Relaxed structures from a DFT study of Mo(CO) adsorbed on Si-terminated Mo3Si(110)

They can include metastable forms and reference structures, such as a clean host or a free molecule. Learned potentials proposed many of the starting structures, and made any amorphous part.

A slab (CMo49OSi24), relaxed in rev-vdW-DF2 with the first 32 atoms held:
75
Lattice="11.9807 0 0 -3.9936 11.2955 0 0 0 25" pbc="T T F"
Si 5.99 0 6
Si 9.984 1.412 6
Si 1.997 2.824 6
Si 5.99 4.236 6
Si -1.997 5.648 6
Si 1.997 7.06 6
Si 5.99 8.472 6
Si -1.997 9.884 6
Mo 0.499 0.706 6.865
Mo 3.494 0.706 6.865
Mo -0.499 3.53 6.865
Mo 8.486 3.53 6.865
Mo 4.493 6.354 6.865
Mo 7.488 6.354 6.865
Mo 0.499 9.178 6.865
Mo 3.494 9.178 6.865
Mo 7.987 0.706 7.729
Mo 5.99 2.118 7.729
Mo 3.994 3.53 7.729
Mo 1.997 4.942 7.729
Mo 0 6.354 7.729
Mo -1.997 7.766 7.729
Mo 7.987 9.178 7.729
Mo 5.99 10.589 7.729
Mo 1.498 2.118 8.594
Mo 10.483 2.118 8.594
Mo 6.489 4.942 8.594
Mo 9.485 4.942 8.594
Mo 2.496 7.766 8.594
Mo 5.491 7.766 8.594
Mo -1.498 10.589 8.594
Mo 1.498 10.589 8.594
Si 0.02 0.011 9.442
Si 3.987 1.412 9.422
Si 7.99 2.828 9.441
Si 0.01 4.224 9.443
Si 3.997 5.67 9.442
Si 7.973 7.066 9.443
Si 0.008 8.483 9.443
Si 3.996 9.878 9.422
Mo 9.438 0.616 10.324
Mo 6.551 0.793 10.346
Mo 5.422 3.456 10.324
Mo 2.559 3.627 10.315
Mo -1.477 6.383 10.252
Mo 6.56 9.269 10.315
Mo 1.428 6.315 10.373
Mo -2.509 9.098 10.374
Mo 2.041 9.209 11.105
Mo 0.016 10.642 11.105
Mo 2.01 0.732 11.165
Mo 0 2.118 11.16
Mo 9.975 3.511 11.158
Mo 7.973 4.927 11.158
Mo 5.991 6.353 11.16
Mo 4.014 7.787 11.164
Mo 4.439 2.066 12.107
Mo 7.54 2.191 12.112
Mo 0.43 4.888 12.08
Mo 3.509 5.046 12.113
Mo 8.458 7.682 12.08
Mo -0.456 7.826 12.069
Mo 4.462 10.521 12.108
Mo 7.582 10.638 12.113
Si 6.029 0.055 12.745
Si 9.955 1.332 12.694
Si 2.037 2.917 12.69
Si 5.925 4.181 12.694
Si -1.958 5.702 12.687
Si 6.064 8.54 12.69
Si 1.95 7.105 12.814
Si -1.936 9.852 12.814
Mo 0.614 9.328 13.582
C -0.075 8.308 15.198
O -0.502 7.672 16.067

A slab (CMo49OSi24), relaxed in rev-vdW-DF2 with the first 32 atoms held:
75
Lattice="11.9807 0 0 -3.9936 11.2955 0 0 0 25" pbc="T T F"
Si 5.99 0 6
Si 9.984 1.412 6
Si 1.997 2.824 6
Si 5.99 4.236 6
Si -1.997 5.648 6
Si 1.997 7.06 6
Si 5.99 8.472 6
Si -1.997 9.884 6
Mo 0.499 0.706 6.865
Mo 3.494 0.706 6.865
Mo -0.499 3.53 6.865
Mo 8.486 3.53 6.865
Mo 4.493 6.354 6.865
Mo 7.488 6.354 6.865
Mo 0.499 9.178 6.865
Mo 3.494 9.178 6.865
Mo 7.987 0.706 7.729
Mo 5.99 2.118 7.729
Mo 3.994 3.53 7.729
Mo 1.997 4.942 7.729
Mo 0 6.354 7.729
Mo -1.997 7.766 7.729
Mo 7.987 9.178 7.729
Mo 5.99 10.589 7.729
Mo 1.498 2.118 8.594
Mo 10.483 2.118 8.594
Mo 6.489 4.942 8.594
Mo 9.485 4.942 8.594
Mo 2.496 7.766 8.594
Mo 5.491 7.766 8.594
Mo -1.498 10.589 8.594
Mo 1.498 10.589 8.594
Si 11.97 0.011 9.443
Si 3.991 1.408 9.441
Si 7.994 2.824 9.422
Si -0.02 4.225 9.442
Si 3.991 5.654 9.422
Si 7.979 7.048 9.443
Si 0.014 8.466 9.443
Si 3.99 9.861 9.442
Mo 9.422 0.609 10.315
Mo 6.559 0.78 10.324
Mo 5.43 3.442 10.346
Mo 2.543 3.62 10.324
Mo 1.427 6.262 10.315
Mo -2.517 9.148 10.252
Mo -1.484 6.433 10.373
Mo 6.56 9.216 10.374
Mo 7.972 4.889 11.105
Mo 5.946 6.321 11.105
Mo 2.006 0.725 11.158
Mo 0.001 2.118 11.16
Mo 9.971 3.503 11.164
Mo 3.973 7.744 11.165
Mo 1.997 9.178 11.16
Mo 0.015 10.605 11.158
Mo 4.441 2.044 12.112
Mo 7.542 2.17 12.108
Mo 0.406 4.893 12.113
Mo 3.525 5.01 12.107
Mo 8.443 7.704 12.069
Mo -0.472 7.848 12.08
Mo 4.479 10.485 12.113
Mo 7.557 10.644 12.08
Si 6.056 0.054 12.694
Si 9.945 1.319 12.69
Si 2.026 2.904 12.694
Si 5.952 4.181 12.745
Si 1.923 6.991 12.69
Si -2.035 9.829 12.687
Si 9.925 5.676 12.814
Si 6.04 8.425 12.815
Mo 7.384 6.195 13.582
C 8.114 7.185 15.199
O 8.57 7.8 16.068

A slab (CMo49OSi24), relaxed in rev-vdW-DF2 with the first 32 atoms held:
75
Lattice="11.9807 0 0 -3.9936 11.2955 0 0 0 25" pbc="T T F"
Si 5.99 0 6
Si 9.984 1.412 6
Si 1.997 2.824 6
Si 5.99 4.236 6
Si -1.997 5.648 6
Si 1.997 7.06 6
Si 5.99 8.472 6
Si -1.997 9.884 6
Mo 0.499 0.706 6.865
Mo 3.494 0.706 6.865
Mo -0.499 3.53 6.865
Mo 8.486 3.53 6.865
Mo 4.493 6.354 6.865
Mo 7.488 6.354 6.865
Mo 0.499 9.178 6.865
Mo 3.494 9.178 6.865
Mo 7.987 0.706 7.729
Mo 5.99 2.118 7.729
Mo 3.994 3.53 7.729
Mo 1.997 4.942 7.729
Mo 0 6.354 7.729
Mo -1.997 7.766 7.729
Mo 7.987 9.178 7.729
Mo 5.99 10.589 7.729
Mo 1.498 2.118 8.594
Mo 10.483 2.118 8.594
Mo 6.489 4.942 8.594
Mo 9.485 4.942 8.594
Mo 2.496 7.766 8.594
Mo 5.491 7.766 8.594
Mo -1.498 10.589 8.594
Mo 1.498 10.589 8.594
Si 0.004 0.022 9.442
Si 3.98 1.418 9.443
Si 7.995 2.836 9.443
Si 0.002 4.23 9.422
Si 4.013 5.659 9.442
Si 7.981 7.06 9.422
Si 0.003 8.476 9.441
Si 4.004 9.872 9.443
Mo 6.51 0.735 10.252
Mo 2.567 3.621 10.315
Mo 1.451 6.263 10.324
Mo -1.436 6.441 10.346
Mo -2.566 9.104 10.324
Mo 6.552 9.275 10.315
Mo 9.414 0.667 10.373
Mo 5.478 3.451 10.373
Mo 10.028 3.562 11.105
Mo 8.003 4.994 11.105
Mo 1.997 0.706 11.16
Mo 0.02 2.139 11.165
Mo 6.004 6.38 11.165
Mo 3.993 7.766 11.16
Mo 1.987 9.159 11.158
Mo -0.015 10.574 11.158
Mo 4.465 2.035 12.08
Mo 7.531 2.179 12.068
Mo 0.468 4.874 12.108
Mo 3.588 4.99 12.113
Mo 8.432 7.714 12.108
Mo -0.447 7.839 12.112
Mo 4.424 10.536 12.08
Mo 7.503 10.694 12.113
Si 6.029 0.054 12.687
Si 2.071 2.892 12.69
Si -1.958 5.703 12.745
Si 1.967 6.98 12.694
Si 6.03 8.564 12.69
Si -2.062 9.829 12.694
Si 9.936 1.458 12.814
Si 6.05 4.206 12.814
Mo 8.595 3.684 13.583
C 7.885 2.678 15.197
O 7.443 2.051 16.065

A slab (CMo49OSi24), relaxed in rev-vdW-DF2 with the first 32 atoms held:
75
Lattice="11.9807 0 0 -3.9936 11.2955 0 0 0 25" pbc="T T F"
Si 5.99 0 6
Si 9.984 1.412 6
Si 1.997 2.824 6
Si 5.99 4.236 6
Si -1.997 5.648 6
Si 1.997 7.06 6
Si 5.99 8.472 6
Si -1.997 9.884 6
Mo 0.499 0.706 6.865
Mo 3.494 0.706 6.865
Mo -0.499 3.53 6.865
Mo 8.486 3.53 6.865
Mo 4.493 6.354 6.865
Mo 7.488 6.354 6.865
Mo 0.499 9.178 6.865
Mo 3.494 9.178 6.865
Mo 7.987 0.706 7.729
Mo 5.99 2.118 7.729
Mo 3.994 3.53 7.729
Mo 1.997 4.942 7.729
Mo 0 6.354 7.729
Mo -1.997 7.766 7.729
Mo 7.987 9.178 7.729
Mo 5.99 10.589 7.729
Mo 1.498 2.118 8.594
Mo 10.483 2.118 8.594
Mo 6.489 4.942 8.594
Mo 9.485 4.942 8.594
Mo 2.496 7.766 8.594
Mo 5.491 7.766 8.594
Mo -1.498 10.589 8.594
Mo 1.498 10.589 8.594
Si 0.02 0.015 9.44
Si 3.986 1.41 9.427
Si 7.987 2.826 9.444
Si 0.011 4.224 9.439
Si 3.999 5.67 9.439
Si 7.974 7.064 9.439
Si 0.014 8.491 9.442
Si 3.993 9.876 9.425
Mo 9.442 0.618 10.318
Mo 5.421 3.459 10.322
Mo 2.561 3.631 10.318
Mo -1.47 6.387 10.255
Mo 6.556 9.267 10.314
Mo 6.544 0.787 10.355
Mo 1.432 6.306 10.367
Mo -2.524 9.099 10.368
Mo 2.036 9.207 11.118
Mo 0.014 10.641 11.131
Mo 2.015 0.733 11.164
Mo 0.002 2.126 11.159
Mo 9.979 3.513 11.155
Mo 7.973 4.933 11.156
Mo 5.99 6.357 11.161
Mo 4.002 7.788 11.156
Mo -0.468 7.832 12.025
Mo 4.442 2.077 12.113
Mo 7.543 2.193 12.108
Mo 0.434 4.887 12.088
Mo 3.509 5.056 12.117
Mo 8.45 7.686 12.084
Mo 4.475 10.536 12.094
Mo 7.581 10.642 12.103
Si 9.958 1.335 12.691
Si 2.038 2.92 12.693
Si 5.926 4.185 12.691
Si -1.96 5.701 12.681
Si 6.051 8.541 12.688
Si 6.028 0.064 12.769
Si 1.917 7.12 12.797
Si -1.945 9.848 12.79
Mo 0.705 9.396 13.612
C 2.336 9.188 14.791
O 3.265 9.07 15.479

A slab (CMo49OSi24), relaxed in rev-vdW-DF2 with the first 32 atoms held:
75
Lattice="11.9807 0 0 -3.9936 11.2955 0 0 0 25" pbc="T T F"
Si 5.99 0 6
Si 9.984 1.412 6
Si 1.997 2.824 6
Si 5.99 4.236 6
Si -1.997 5.648 6
Si 1.997 7.06 6
Si 5.99 8.472 6
Si -1.997 9.884 6
Mo 0.499 0.706 6.865
Mo 3.494 0.706 6.865
Mo -0.499 3.53 6.865
Mo 8.486 3.53 6.865
Mo 4.493 6.354 6.865
Mo 7.488 6.354 6.865
Mo 0.499 9.178 6.865
Mo 3.494 9.178 6.865
Mo 7.987 0.706 7.729
Mo 5.99 2.118 7.729
Mo 3.994 3.53 7.729
Mo 1.997 4.942 7.729
Mo 0 6.354 7.729
Mo -1.997 7.766 7.729
Mo 7.987 9.178 7.729
Mo 5.99 10.589 7.729
Mo 1.498 2.118 8.594
Mo 10.483 2.118 8.594
Mo 6.489 4.942 8.594
Mo 9.485 4.942 8.594
Mo 2.496 7.766 8.594
Mo 5.491 7.766 8.594
Mo -1.498 10.589 8.594
Mo 1.498 10.589 8.594
Si -0.002 0.006 9.422
Si 3.985 1.4 9.443
Si 8.001 2.818 9.443
Si -0.004 4.213 9.442
Si 3.983 5.659 9.443
Si 7.984 7.056 9.441
Si 0.006 8.471 9.422
Si 3.974 9.873 9.442
Mo 9.414 0.614 10.315
Mo 5.47 3.501 10.252
Mo 1.435 6.257 10.315
Mo -1.428 6.428 10.324
Mo -2.558 9.09 10.346
Mo 6.536 9.268 10.324
Mo 6.502 0.785 10.373
Mo 2.566 3.569 10.373
Mo 1.952 0.674 11.105
Mo -0.016 10.537 11.105
Mo -0.021 2.096 11.164
Mo 9.984 3.53 11.16
Mo 8.002 4.957 11.158
Mo 6 6.373 11.158
Mo 3.994 7.766 11.16
Mo 1.983 9.151 11.165
Mo 4.449 2.057 12.068
Mo 7.516 2.201 12.08
Mo 0.484 4.837 12.113
Mo 3.563 4.996 12.08
Mo 8.434 7.692 12.112
Mo -0.445 7.817 12.108
Mo 4.399 10.541 12.113
Mo 7.519 10.658 12.108
Si 9.91 1.344 12.69
Si 5.952 4.182 12.687
Si -1.931 5.702 12.694
Si 1.957 6.967 12.69
Si 6.02 8.552 12.694
Si -2.035 9.829 12.745
Si 5.93 0.03 12.814
Si 2.044 2.778 12.814
Mo 3.383 0.553 13.582
C 4.087 1.564 15.197
O 4.525 2.193 16.065
